Relaxed structures: P-3m1 Ag2F(01-11) on Fm-3m YH2(111)

5 cells of Ag2F(01-11) on 8 of YH2(111), with [5-4-13] along [2-31]; the film is strained by +1.5% and −1.1% in the plane and −0.2% along its normal. The learned potential PET-MAD placed the film on the substrate, for up to three pairs of terminations. DFT then relaxed up to 6 Å on each side of the interface, with the rest of the substrate held and the rest of the film rigid, and the same atoms of each slab alone.

The interface (50 Ag, 25 F, 64 H and 32 Y atoms), relaxed in r2SCAN+rVV10:
171
Lattice="-1.8355 9.5376 0 -9.1775 -3.1792 0 0 0 35.84" pbc="T T F"
H -9.185 -1.057 6.675
H -5.514 -1.057 6.675
H -7.349 2.122 6.675
H -3.678 2.123 6.675
H -9.185 5.302 6.675
H -5.514 5.302 6.675
H -1.843 5.302 6.675
H -3.678 8.481 6.675
Y -7.351 -0.005 7.604
Y -3.68 -0.005 7.604
Y -9.186 3.175 7.604
Y -5.515 3.175 7.604
Y -1.844 3.175 7.604
Y -7.351 6.354 7.604
Y -3.68 6.354 7.604
Y -1.844 9.533 7.604
H -7.356 -2.123 8.284
H -9.192 1.056 8.284
H -5.521 1.056 8.284
H -1.85 1.056 8.284
H -7.356 4.235 8.284
H -3.685 4.236 8.284
H -5.521 7.415 8.284
H -1.85 7.415 8.284
H -7.351 -0.002 9.798
H -3.68 -0.002 9.798
H -0.009 -0.002 9.798
H -9.186 3.178 9.798
H -5.515 3.178 9.798
H -1.844 3.178 9.798
H -7.351 6.357 9.798
H -3.68 6.357 9.798
Y -7.351 -2.123 10.571
Y -9.186 1.057 10.571
Y -5.515 1.057 10.571
Y -1.844 1.057 10.571
Y -7.351 4.236 10.571
Y -3.68 4.236 10.571
Y -5.515 7.415 10.571
Y -1.844 7.415 10.571
H -9.185 -1.061 11.315
H -5.514 -1.061 11.315
H -7.35 2.118 11.315
H -3.679 2.118 11.315
H -9.185 5.297 11.315
H -5.514 5.297 11.315
H -1.843 5.298 11.315
H -3.679 8.477 11.315
H -7.342 -2.124 12.84
H -9.189 1.055 12.842
H -5.506 1.053 12.839
H -1.849 1.061 12.839
H -7.35 4.238 12.836
H -3.671 4.232 12.839
H -5.513 7.421 12.841
H -1.837 7.412 12.84
Y -9.193 -1.08 13.511
Y -5.518 -1.047 13.52
Y -7.324 2.126 13.512
Y -3.681 2.12 13.545
Y -9.18 5.294 13.525
Y -5.508 5.27 13.513
Y -1.857 5.293 13.52
Y -3.667 8.493 13.511
H -5.483 3.159 14.347
H -7.35 -0.014 14.377
H -3.703 0.015 14.39
H -9.204 3.179 14.384
H -1.868 3.191 14.391
H -10.965 6.326 14.388
H -7.36 6.372 14.383
H -3.667 6.362 14.377
H -9.4 -1.248 15.618
H -7.241 2.216 15.643
H -5.542 5.151 15.646
H -3.621 8.76 15.617
H -5.531 -0.983 15.826
H -9.105 5.253 15.819
H -1.918 5.273 15.826
H -3.597 2.072 15.874
H -9.193 1.041 16
H -5.499 7.435 15.975
H -7.366 -2.137 16.407
H -1.836 7.441 16.409
Y -7.336 0.016 16.642
Y -3.686 6.338 16.64
Y -3.615 -0.046 16.689
Y -0.039 0.019 16.713
Y -1.772 3.147 16.693
Y -9.171 3.16 16.655
Y -7.325 6.357 16.653
H -5.458 1.07 16.85
Y -5.568 3.204 16.835
H -3.663 4.184 16.862
H -7.391 4.265 16.988
H -1.87 1.074 17.293
F -9.044 -0.811 17.843
F -7.67 1.861 17.849
F -3.831 8.229 17.84
F -5.452 5.732 17.852
F -5.701 3.299 18.962
Ag -6.269 -1.554 19.232
Ag -9.507 5.484 19.23
Ag -1.793 6.201 19.234
Ag -4.921 0.953 19.385
Ag -3.288 3.781 19.389
Ag -2.168 1.245 19.527
Ag -9.753 0.59 19.747
Ag -5.395 8.14 19.747
Ag -8.216 3.077 19.829
Ag -6.784 5.557 19.828
F -7.113 -0.953 21.428
F -10.443 6.055 21.445
F -2.714 6.676 21.431
F -5.68 1.601 21.576
F -4.21 4.154 21.582
Ag -1.864 -0.589 21.851
Ag -8.126 1.253 21.94
Ag -0.42 1.911 21.856
Ag -5.155 6.406 21.937
Ag -4.73 -0.622 22.034
Ag -3.242 1.911 21.963
Ag -9.516 3.847 22.015
Ag -6.637 3.824 21.989
Ag -1.794 4.473 22.032
Ag -8.052 6.38 22.015
Ag -8.001 -0.487 24.209
Ag -0.291 0.149 24.209
Ag -6.532 2.056 24.209
Ag -5.064 4.599 24.209
Ag -3.595 7.143 24.209
F -5.556 -0.147 24.256
Ag -3.104 0.185 24.292
Ag -9.345 2.092 24.292
F -4.088 2.396 24.256
Ag -1.635 2.728 24.292
F -10.328 4.304 24.256
Ag -7.876 4.635 24.292
F -2.619 4.94 24.256
F -8.86 6.847 24.256
Ag -6.408 7.179 24.292
Ag -7.766 -2.267 26.54
Ag -6.298 0.276 26.54
Ag -4.829 2.82 26.54
Ag -3.361 5.363 26.54
Ag -1.892 7.907 26.54
Ag -9.139 0.244 26.646
F -3.827 0.579 26.557
Ag -1.43 0.88 26.646
F -10.068 2.486 26.557
Ag -7.671 2.788 26.646
F -2.359 3.122 26.557
F -8.599 5.029 26.557
Ag -6.202 5.331 26.646
F -7.131 7.573 26.557
Ag -4.734 7.875 26.646
Ag -6.121 -1.508 28.879
Ag -4.652 1.036 28.879
Ag -3.184 3.579 28.879
Ag -9.425 5.486 28.879
Ag -1.716 6.122 28.879
Ag -8.974 -1.542 28.96
Ag -7.505 1.001 28.96
Ag -6.037 3.544 28.96
Ag -4.568 6.088 28.96
Ag -3.1 8.631 28.96
F -3.69 -1.196 29.094
F -2.221 1.347 29.094
F -8.462 3.255 29.094
F -0.753 3.891 29.094
F -6.994 5.798 29.094

The strained slab of P-3m1 Ag2F(01-11) alone (50 Ag and 25 F atoms), relaxed in r2SCAN+rVV10:
75
Lattice="-1.8355 9.5376 0 -9.1775 -3.1792 0 0 0 23.04" pbc="T T F"
F -8.796 -1.665 6.736
F -7.326 0.877 6.734
F -5.86 3.422 6.736
F -4.39 5.964 6.735
F -2.921 8.508 6.733
Ag -9.775 0.591 6.822
Ag -2.067 1.226 6.822
Ag -8.308 3.134 6.822
Ag -6.838 5.678 6.822
Ag -5.37 8.222 6.823
Ag -6.384 -1.364 6.921
Ag -4.917 1.18 6.92
Ag -3.448 3.723 6.921
Ag -9.688 5.631 6.921
Ag -1.979 6.266 6.921
Ag -1.896 -0.571 9.129
Ag -8.137 1.336 9.129
Ag -0.428 1.972 9.129
Ag -6.668 3.88 9.13
Ag -5.2 6.423 9.129
F -7.183 -0.899 9.226
Ag -4.721 -0.618 9.238
F -5.715 1.644 9.225
Ag -3.252 1.925 9.237
Ag -9.493 3.832 9.238
F -4.246 4.188 9.226
Ag -1.784 4.468 9.237
F -10.487 6.095 9.226
Ag -8.025 6.375 9.237
F -2.778 6.73 9.226
Ag -7.94 -0.512 11.484
F -5.496 -0.172 11.531
Ag -0.231 0.123 11.484
Ag -6.472 2.031 11.484
F -4.027 2.371 11.531
F -10.268 4.279 11.531
Ag -5.003 4.574 11.484
F -2.559 4.915 11.531
F -8.8 6.822 11.531
Ag -3.535 7.118 11.484
Ag -3.043 0.159 11.568
Ag -9.284 2.067 11.568
Ag -1.575 2.703 11.568
Ag -7.816 4.61 11.568
Ag -6.347 7.154 11.568
Ag -7.705 -2.292 13.816
Ag -6.237 0.251 13.816
F -3.767 0.553 13.833
F -10.007 2.461 13.833
Ag -4.769 2.795 13.816
F -2.298 3.097 13.833
F -8.539 5.004 13.833
Ag -3.3 5.338 13.816
F -7.07 7.548 13.833
Ag -1.832 7.881 13.816
Ag -9.079 0.219 13.922
Ag -1.369 0.855 13.922
Ag -7.61 2.763 13.922
Ag -6.142 5.306 13.922
Ag -4.673 7.849 13.922
Ag -8.913 -1.568 16.236
Ag -6.06 -1.533 16.155
Ag -7.445 0.976 16.236
Ag -4.592 1.011 16.155
Ag -5.976 3.519 16.236
Ag -3.123 3.554 16.155
Ag -9.364 5.461 16.155
Ag -4.508 6.063 16.236
Ag -1.655 6.097 16.155
Ag -3.04 8.606 16.236
F -3.629 -1.221 16.369
F -9.87 0.686 16.369
F -2.161 1.322 16.369
F -8.402 3.23 16.369
F -6.933 5.773 16.369
